Relaxed crystal structures

Ag5(PO4)Se (P4/nmm), relaxed in r2SCAN+rVV10:
{"group": "P4/nmm", "origin": 2, "cell": {"a": 6.813, "c": 7.255}, "sites": [["Ag", "2c", 0.25, 0.25, 0.0332], ["Ag", "8j", 0.0322, 0.0322, 0.3071], ["P", "2a", 0.75, 0.25, 0], ["O", "8i", 0.25, 0.5641, 0.877], ["Se", "2c", 0.25, 0.25, 0.5134]]}

(OF2)(PF5) (Amm2), relaxed in r2SCAN+rVV10:
{"group": "Amm2", "cell": {"a": 5.917, "b": 7.963, "c": 5.593}, "sites": [["P", "2a", 0, 0, 0], ["F", "2a", 0, 0, 0.2761], ["F", "4d", 0, 0.1667, 0.8583], ["F", "4c", 0.2666, 0, 0.0008], ["O", "2b", 0.5, 0, 0.4355], ["F", "4e", 0.5, 0.1395, 0.589]]}

(OF2)(PF5) (P1), relaxed in r2SCAN+rVV10:
{"group": "P1", "cell": {"a": 5.039, "b": 5.823, "c": 5.692, "alpha": 114.01, "beta": 65.29, "gamma": 125.11}, "sites": [["P", "1a", 0, 0, 0], ["F", "1a", 0.9904, 0.285, 0.1213], ["F", "1a", 0.3947, 0.1719, 0.9569], ["F", "1a", 0.606, 0.8249, 0.0433], ["F", "1a", 0.9692, 0.8415, 0.1793], ["F", "1a", 0.0428, 0.8779, 0.6979], ["O", "1a", 0.3451, 0.5336, 0.5284], ["F", "1a", 0.4983, 0.389, 0.5134], ["F", "1a", 0.0063, 0.3653, 0.6498]]}

(OF2)(PF5) (P1), relaxed in r2SCANh:
{"group": "P1", "cell": {"a": 5.033, "b": 6.168, "c": 5.977, "alpha": 111.05, "beta": 67.42, "gamma": 125.49}, "sites": [["P", "1a", 0.9976, 0.997, 0.001], ["F", "1a", 0.9617, 0.2471, 0.113], ["F", "1a", 0.3892, 0.1825, 0.9765], ["F", "1a", 0.6069, 0.8092, 0.0234], ["F", "1a", 0.9733, 0.8478, 0.1724], ["F", "1a", 0.0578, 0.8986, 0.7205], ["O", "1a", 0.349, 0.5289, 0.5154], ["F", "1a", 0.5052, 0.4048, 0.5178], ["F", "1a", 0.0242, 0.3855, 0.6533]]}

(OF3)(PF6) (P63), relaxed in r2SCAN+rVV10:
{"group": "P6_3", "cell": {"a": 4.97, "c": 12.183}, "sites": [["P", "2b", "1/3", "2/3", 0], ["F", "6c", 0.591, 0.6514, 0.0751], ["F", "6c", 0.0702, 0.6714, 0.9217], ["O", "2a", 0, 0, 0.2966], ["F", "6c", 0.7337, -0.0197, 0.247]]}

Si2P2O (P-3m1), relaxed in r2SCAN+rVV10:
{"group": "P-3m1", "cell": {"a": 3.51, "c": 8.496}, "sites": [["O", "1a", 0, 0, 0], ["Si", "2c", 0, 0, 0.192], ["P", "2d", "1/3", "2/3", 0.3055]]}

(OF2)(PF5) (C2/m), relaxed in r2SCAN+rVV10:
{"group": "C2/m", "cell": {"a": 8.013, "b": 14.497, "c": 5.36, "beta": 131.21}, "sites": [["P", "4g", 0, 0.2042, 0], ["O", "4i", 0.3773, 0, 0.6183], ["F", "4g", 0, 0.3104, 0], ["F", "4i", 0.2271, 0, 0.269], ["F", "4i", 0.2412, 0, 0.6955], ["F", "8j", 0.0083, 0.1502, 0.7613], ["F", "8j", 0.2363, 0.2958, 0.7297]]}

(OF2)(PF5) (P21), relaxed in r2SCAN+rVV10:
{"group": "P2_1", "cell": {"a": 5.307, "b": 5.94, "c": 7.531, "beta": 87.25}, "sites": [["P", "2a", 0.2426, 0.25, 0.0936], ["F", "2a", 0.2612, 0.259, 0.8891], ["F", "2a", -0.0153, 0.2395, 0.1952], ["F", "2a", 0.4795, 0.2506, 0.2037], ["F", "2a", 0.235, 0.5174, 0.1002], ["F", "2a", 0.2513, 0.9826, 0.0851], ["O", "2a", 0.2295, -0.0654, 0.4771], ["F", "2a", 0.6036, 0.2623, 0.5768], ["F", "2a", -0.0085, 0.8495, 0.4387]]}

Ca(OF2)2(PF6)2 (P-1), relaxed in r2SCAN+rVV10:
{"group": "P-1", "cell": {"a": 4.79, "b": 5.05, "c": 13.281, "alpha": 81.02, "beta": 89.72, "gamma": 119.98}, "sites": [["Ca", "1a", 0, 0, 0], ["P", "2i", 0.2512, 0.5608, 0.1786], ["F", "2i", 0.2973, 0.3495, 0.1004], ["F", "2i", 0.5387, 0.8729, 0.0946], ["F", "2i", -0.0085, 0.5795, 0.0968], ["F", "2i", 0.2151, 0.7889, 0.2372], ["F", "2i", 0.967, 0.2582, 0.2433], ["F", "2i", 0.5233, 0.5545, 0.241], ["O", "2i", 0.1144, 0.8009, 0.4665], ["F", "2i", 0.8377, 0.728, 0.4148], ["F", "2i", 0.3514, 0.0907, 0.4109]]}

Cs(OF2)(PF6) (P21/m), relaxed in r2SCAN+rVV10:
{"group": "P2_1/m", "cell": {"a": 5.745, "b": 5.51, "c": 11.133, "beta": 103.03}, "sites": [["Cs", "2e", 0.1904, 0.25, 0.3186], ["P", "2e", 0.306, 0.25, 0.6852], ["O", "2e", 0.3914, 0.25, 0.0556], ["F", "2e", 0.0193, 0.25, 0.6303], ["F", "2e", 0.5924, 0.25, 0.7374], ["F", "4f", 0.2358, 0.05, 0.0348], ["F", "4f", 0.2776, 0.0421, 0.7825], ["F", "4f", 0.3333, 0.0421, 0.5859]]}

Cs(OF2)(PF6) (P21/c), relaxed in r2SCAN+rVV10:
{"group": "P2_1/c", "cell": {"a": 11.384, "b": 5.412, "c": 11.577, "beta": 107.03}, "sites": [["Cs", "4e", 0.1841, 0.2221, 0.18], ["P", "4e", 0.1834, 0.7439, 0.9323], ["O", "4e", 0.4401, 0.194, 0.9099], ["F", "4e", 0.0707, 0.5951, 0.8404], ["F", "4e", 0.1088, 0.0005, 0.8949], ["F", "4e", 0.1189, 0.7082, 0.0393], ["F", "4e", 0.2456, 0.7199, 0.3244], ["F", "4e", 0.2561, 0.0139, 0.4696], ["F", "4e", 0.2953, 0.6092, 0.5239], ["F", "4e", 0.4677, 0.0342, 0.8258], ["F", "4e", 0.4701, 0.0721, 0.3743]]}

Cs(OF2)(PF6) (P-1), relaxed in r2SCAN+rVV10:
{"group": "P-1", "cell": {"a": 5.347, "b": 5.977, "c": 10.669, "alpha": 99.44, "beta": 99.86, "gamma": 91.74}, "sites": [["Cs", "2i", 0.215, 0.165, 0.3121], ["P", "2i", 0.2875, 0.3412, 0.6943], ["O", "2i", 0.1593, 0.7282, 0.0425], ["F", "2i", 0.0685, 0.2059, 0.5813], ["F", "2i", 0.0735, 0.4207, 0.7789], ["F", "2i", 0.0897, 0.2335, 0.0149], ["F", "2i", 0.2545, 0.5663, 0.6272], ["F", "2i", 0.3128, 0.8257, 0.9691], ["F", "2i", 0.3209, 0.1139, 0.759], ["F", "2i", 0.4934, 0.5248, 0.1947], ["F", "2i", 0.4999, 0.7398, 0.3932]]}

Cs(OF2)(PF6) (P-1), relaxed in r2SCAN+rVV10:
{"group": "P-1", "cell": {"a": 6.108, "b": 7.603, "c": 7.883, "alpha": 88.93, "beta": 86.56, "gamma": 116.16}, "sites": [["Cs", "2i", 0.3368, 0.6739, 0.246], ["P", "2i", 0.6215, 0.2783, 0.2441], ["F", "2i", 0.8468, 0.2988, 0.3549], ["F", "2i", 0.5623, 0.4162, 0.3743], ["F", "2i", 0.4385, 0.0871, 0.3598], ["F", "2i", 0.4008, 0.2634, 0.1329], ["F", "2i", 0.6839, 0.141, 0.1148], ["F", "2i", 0.8068, 0.4716, 0.1281], ["O", "2i", -0.0868, -0.0455, 0.3031], ["F", "2i", -0.0716, 0.819, 0.42], ["F", "2i", 0.9495, 0.8861, 0.1448]]}

Cs(OF2)(PF6) (P-1), relaxed in r2SCAN+rVV10:
{"group": "P-1", "cell": {"a": 5.412, "b": 5.901, "c": 21.551, "alpha": 97.31, "beta": 100.76, "gamma": 90.41}, "sites": [["Cs", "2i", 0.0639, 1.0545, 0.216], ["Cs", "2i", 0.683, 0.6847, 0.4051], ["P", "2i", 0.1841, 0.185, 0.4051], ["P", "2i", 0.5633, 0.5518, 0.2151], ["F", "2i", 0.9386, 0.085, 0.3539], ["F", "2i", 0.0058, 0.2785, 0.4546], ["F", "2i", 0.162, 0.4247, 0.3756], ["F", "2i", 0.2065, 0.9451, 0.4346], ["F", "2i", 0.4302, 0.2848, 0.4563], ["F", "2i", 0.3628, 0.0912, 0.3556], ["F", "2i", 0.7966, 0.6602, 0.2696], ["F", "2i", 0.7581, 0.4718, 0.1691], ["F", "2i", 0.5917, 0.3107, 0.2443], ["F", "2i", 0.5354, 0.7945, 0.187], ["F", "2i", 0.3304, 0.4443, 0.1614], ["F", "2i", 0.37, 0.6332, 0.2622], ["O", "2i", -0.0358, 0.6444, 0.0772], ["F", "2i", 0.778, 0.6665, 0.0236], ["F", "2i", 0.1812, 0.7432, 0.0635], ["O", "2i", 0.662, 0.1756, 0.0481], ["F", "2i", -0.0779, 0.1491, 0.0662], ["F", "2i", 0.5595, 1.0537, 0.0896]]}
